Relaxed surfaces of Ba5Au6 (Cmmm)

Miller indices refer to the conventional cell with roughly a = 4.8 Å, b = 33.7 Å, c = 4.5 Å. A slab's termination, or an adsorbate's site, needn't be the most stable one. Unless it was free, the lattice is the bulk crystal's, which may come from another functional.

A (010) slab (6 Au and 5 Ba atoms), relaxed in r2SCAN with the first 3 atoms held:
11
Lattice="4.4616 0 0 0 4.7909 0 0 0 29.6923" pbc="T T F"
Ba 0 0 14.148
Au 2.231 2.395 14.844
Au 2.231 0 16.577
Ba 2.231 0 7.843
Au 0 2.395 8.731
Au 0 0 10.52
Ba 2.231 2.395 11.302
Ba 0 2.395 17.96
Au 2.231 0 19.364
Au 2.231 2.395 20.957
Ba 0 0 21.812

A (131) slab (24 Au and 20 Ba atoms), relaxed in r2SCAN:
44
Lattice="6.5467 0 0 1.2876 17.4383 0 0 0 26.5787" pbc="T T F"
Ba 1.744 3.197 8.104
Au 4.998 2.538 8.161
Ba 3.22 9.646 8.181
Au 6.501 8.943 8.254
Au 1.602 15.145 8.617
Ba 5.029 5.907 8.827
Ba 4.86 16.572 8.864
Ba 6.532 12.345 9.034
Au 0.25 0.441 9.073
Au 1.744 6.619 9.068
Au 3.268 12.913 9.216
Au 2.056 1.701 11.027
Au 3.534 8.053 11.099
Ba 5.3 2.331 11.334
Au 5.028 14.261 11.288
Ba 6.786 8.712 11.418
Ba 1.748 15.604 11.806
Ba 1.992 5.048 12.011
Ba 3.504 11.444 12.147
Au 5.015 16.968 12.149
Au 5.252 5.758 12.162
Au 6.782 12.156 12.327
Au 5.489 0.698 14.252
Ba 2.22 1.409 14.432
Au 7.019 7.095 14.417
Au 1.997 13.323 14.43
Ba 3.732 7.806 14.568
Ba 5.264 14.688 14.773
Ba 5.485 4.141 15.161
Ba 6.971 10.522 15.244
Au 1.984 16.03 15.291
Au 2.19 4.8 15.479
Au 3.669 11.152 15.551
Au 3.744 17.378 17.362
Ba 5.74 0.508 17.545
Au 3.981 6.234 17.51
Au 5.475 12.412 17.506
Ba 2.153 13.719 17.715
Ba 0.696 6.947 17.752
Au 5.41 15.146 17.961
Au 5.77 3.91 18.325
Ba 2.504 3.207 18.398
Au 7.274 10.316 18.418
Ba 3.981 9.656 18.475

A (111) slab (24 Au and 20 Ba atoms), relaxed in r2SCAN:
44
Lattice="6.5467 0 0 -1.753 16.8158 0 0 0 28.1916" pbc="T T F"
Ba 1.633 3.608 8.039
Au 4.903 3.072 8.204
Ba 4.867 6.461 8.202
Au 1.623 6.956 8.498
Au 0.141 1.129 9.475
Au -1.444 15.185 9.489
Ba 1.788 16.6 9.493
Au 3.517 8.894 10.107
Ba 0.292 9.707 10.056
Ba 3.559 12.476 10.363
Au 0.298 13.159 10.475
Au 2.013 2.663 11.182
Ba 5.263 3.397 11.366
Au 5.285 6.908 11.491
Ba 1.984 6.15 11.567
Au 2.064 14.787 12.279
Ba -1.287 16.209 12.549
Au 3.732 0.78 12.675
Au 0.466 8.69 13.254
Ba 3.749 9.364 13.388
Ba 0.491 12.2 13.612
Au 3.776 12.872 13.647
Au 5.455 2.359 14.545
Ba 2.193 3.031 14.579
Ba 5.481 5.866 14.804
Au 2.218 6.541 14.937
Au -1.048 14.451 15.516
Ba 2.218 15.838 15.642
Au 0.62 0.444 15.913
Ba 0.7 9.081 16.625
Au 3.946 8.323 16.701
Ba 3.968 11.834 16.826
Au 0.671 12.568 17.01
Au 2.386 2.072 17.717
Ba 5.672 2.755 17.829
Ba 2.392 5.524 18.135
Au 5.713 6.337 18.084
Au 4.128 0.046 18.702
Au 2.543 14.102 18.717
Ba -0.857 15.447 18.699
Au 1.061 8.275 19.694
Ba 4.364 8.77 19.989
Au 4.328 12.159 19.987
Ba 1.051 11.623 20.153

A (101) slab (42 Au and 35 Ba atoms), relaxed in r2SCAN:
77
Lattice="6.5467 0 0 0 33.4728 0 0 0 25.5952" pbc="T T F"
Ba 3.411 10.114 7.83
Ba 3.411 23.358 7.83
Ba 0.079 12.991 7.905
Ba 0.079 20.482 7.905
Au 0.117 9.59 8.085
Au 3.349 13.507 8.094
Au 3.349 19.966 8.094
Au 0.117 23.883 8.085
Ba 6.503 0 8.244
Au 3.265 1.391 8.314
Au 3.265 32.082 8.314
Ba 1.471 6.718 9.45
Ba 1.471 26.755 9.45
Ba 4.757 3.947 9.539
Au 4.789 7.521 9.549
Au 4.789 25.952 9.549
Ba 4.757 29.526 9.539
Au 1.462 3.243 9.56
Au 1.575 15.351 9.578
Au 1.575 18.122 9.578
Au 1.462 30.23 9.56
Ba 4.748 16.736 9.696
Au 3.016 9.365 11.061
Au 6.289 13.619 11.102
Au 6.289 19.854 11.102
Au 3.016 24.108 11.061
Au 6.258 1.438 11.181
Ba 6.313 10.104 11.203
Ba 3.03 12.898 11.206
Ba 3.03 20.575 11.206
Ba 6.313 23.368 11.203
Au 6.258 32.035 11.181
Ba 3.047 0 11.275
Au 4.561 3.214 12.798
Ba 1.288 3.902 12.798
Ba 4.561 6.717 12.798
Au 1.288 7.432 12.798
Au 4.561 15.331 12.798
Ba 1.288 16.736 12.798
Au 4.561 18.142 12.798
Au 1.288 26.04 12.798
Ba 4.561 26.756 12.798
Ba 1.288 29.57 12.798
Au 4.561 30.258 12.798
Ba 6.075 0 14.32
Au 2.864 1.438 14.414
Ba 2.809 10.104 14.392
Ba 6.092 12.898 14.389
Ba 6.092 20.575 14.389
Ba 2.809 23.368 14.392
Au 2.864 32.035 14.414
Au 6.106 9.365 14.535
Au 2.833 13.619 14.493
Au 2.833 19.854 14.493
Au 6.106 24.108 14.535
Ba 4.373 16.736 15.899
Au 1.113 3.243 16.035
Au 4.333 7.521 16.047
Au 1 15.351 16.017
Au 1 18.122 16.017
Au 4.333 25.952 16.047
Au 1.113 30.23 16.035
Ba 4.365 3.947 16.056
Ba 1.105 6.718 16.146
Ba 1.105 26.755 16.146
Ba 4.365 29.526 16.056
Au 5.857 1.391 17.281
Au 5.857 32.082 17.281
Ba 2.619 0 17.351
Au 2.458 9.59 17.51
Au 5.772 13.507 17.502
Au 5.772 19.966 17.502
Au 2.458 23.883 17.51
Ba 2.496 12.991 17.69
Ba 2.496 20.482 17.69
Ba 5.71 10.114 17.765
Ba 5.71 23.358 17.765
